Relaxed surfaces of VNb2O4 (Pnnm)

Miller indices refer to the conventional cell with roughly a = 5.0 Å, b = 10.4 Å, c = 2.9 Å. A slab's termination, or an adsorbate's site, needn't be the most stable one. Unless it was free, the lattice is the bulk crystal's, which may come from another functional.

A (010) slab (8 Nb, 16 O and 4 V atoms), relaxed in r2SCAN+U:
28
Lattice="5.0457 0 0 0 5.8467 0 0 0 25.7254" pbc="T T F"
V 0.046 2.924 7.667
O 0.887 1.51 8.784
O 3.505 2.923 8.837
O 0.887 4.338 8.783
O 3.5 0 8.921
Nb 1.778 0 10.032
Nb 1.779 2.924 10.1
Nb 4.301 1.442 10.189
Nb 4.301 4.405 10.189
O 1 1.443 11.377
O 0.999 4.405 11.377
O 3.365 0 11.488
O 3.392 2.923 11.502
V 2.524 1.462 12.863
V 2.523 4.385 12.863
O 1.654 0 14.224
O 1.681 2.923 14.238
O 4.047 1.481 14.349
O 4.046 4.366 14.348
Nb 0.745 1.481 15.537
Nb 0.745 4.365 15.537
Nb 3.267 0 15.626
Nb 3.268 2.923 15.694
O 1.546 2.923 16.805
O 1.541 0 16.889
O 4.159 1.414 16.942
O 4.16 4.433 16.942
V 5.001 0 18.059

A (010) slab (8 Nb, 16 O and 4 V atoms), relaxed in r2SCAN+U with the first 14 atoms held:
28
Lattice="5.0457 0 0 0 5.8467 0 0 0 24.3566" pbc="T T F"
O 1.513 0 10.001
O 1.513 2.923 10.001
O 4.193 1.462 10.125
O 4.193 4.386 10.125
V 0 0.001 11.494
V 0 2.924 11.494
O 0.853 1.462 12.863
O 0.853 4.386 12.863
O 3.532 0 12.987
O 3.532 2.923 12.987
Nb 1.784 0 14.156
Nb 1.784 2.923 14.156
Nb 4.306 1.462 14.304
Nb 4.306 4.385 14.304
O 1.614 0 7.557
O 4.085 1.462 7.615
O 1.614 2.924 7.557
O 4.085 4.385 7.615
Nb 0.761 1.462 8.682
Nb 0.761 4.385 8.682
Nb 3.249 0 8.794
Nb 3.249 2.924 8.794
O 1.011 1.466 15.484
O 1.011 4.39 15.484
O 3.384 2.91 15.589
O 3.384 5.833 15.589
V 2.419 1.632 16.996
V 2.419 4.555 16.996

A (110) slab (24 Nb, 48 O and 12 V atoms), relaxed in r2SCAN+U:
84
Lattice="5.8467 0 0 0 12.0524 0 0 0 29.4134" pbc="T T F"
Nb 0.002 8.105 7.479
Nb 2.926 8.105 7.479
O 1.463 6.664 7.587
O 4.386 6.664 7.587
O 1.463 8.998 8.775
O 4.386 8.998 8.775
O 0 11.885 9.461
O 2.923 11.885 9.461
Nb 1.461 6.999 9.641
Nb 4.385 6.999 9.641
O 2.922 5.411 9.982
O 5.846 5.411 9.982
V 0.002 9.914 10.132
V 2.925 9.914 10.132
O 2.922 2.284 10.311
O 5.846 2.284 10.311
V 1.461 3.801 10.289
V 4.384 3.801 10.289
Nb 1.462 0.742 10.558
Nb 4.386 0.742 10.558
O 2.922 7.883 10.879
O 5.845 7.883 10.879
O 1.463 10.834 11.46
O 4.387 10.834 11.46
Nb 0 6.116 12.011
Nb 2.923 6.116 12.011
O 1.462 4.595 12.182
O 4.385 4.595 12.182
O 1.462 1.083 12.639
O 4.386 1.083 12.639
Nb 0 11.623 12.817
Nb 2.924 11.623 12.817
O 1.462 6.923 13.383
O 4.385 6.923 13.383
O 0 9.818 13.919
O 2.923 9.818 13.919
Nb 1.462 4.955 14.253
Nb 4.385 4.955 14.253
O -0.001 3.388 14.546
O 2.923 3.388 14.546
V 1.461 1.801 14.707
V 4.385 1.801 14.707
V 0.001 7.828 14.707
V 2.924 7.828 14.707
O -0.001 0.215 14.867
O 2.923 0.215 14.867
Nb 1.462 10.7 15.16
Nb 4.385 10.7 15.16
O 0 5.838 15.495
O 2.923 5.838 15.495
O 1.462 8.733 16.031
O 4.385 8.733 16.031
Nb 0 4.032 16.596
Nb 2.924 4.032 16.596
O 1.462 2.52 16.774
O 4.386 2.52 16.774
O 1.462 11.06 17.231
O 4.385 11.06 17.231
Nb 0 9.539 17.402
Nb 2.923 9.539 17.402
O 1.463 4.821 17.953
O 4.387 4.821 17.953
O 2.922 7.772 18.534
O 5.845 7.772 18.534
Nb 1.462 2.86 18.856
Nb 4.386 2.86 18.856
O 2.922 1.318 19.102
O 5.846 1.318 19.102
V 1.461 11.855 19.124
V 4.384 11.855 19.124
V 0.002 5.742 19.281
V 2.925 5.742 19.281
O 2.922 10.245 19.431
O 5.846 10.245 19.431
Nb 1.461 8.656 19.773
Nb 4.385 8.656 19.773
O 0 3.771 19.952
O 2.923 3.771 19.952
O 1.463 6.657 20.639
O 4.386 6.657 20.639
O 1.463 8.991 21.826
O 4.386 8.991 21.826
Nb 0.002 7.55 21.934
Nb 2.926 7.55 21.934
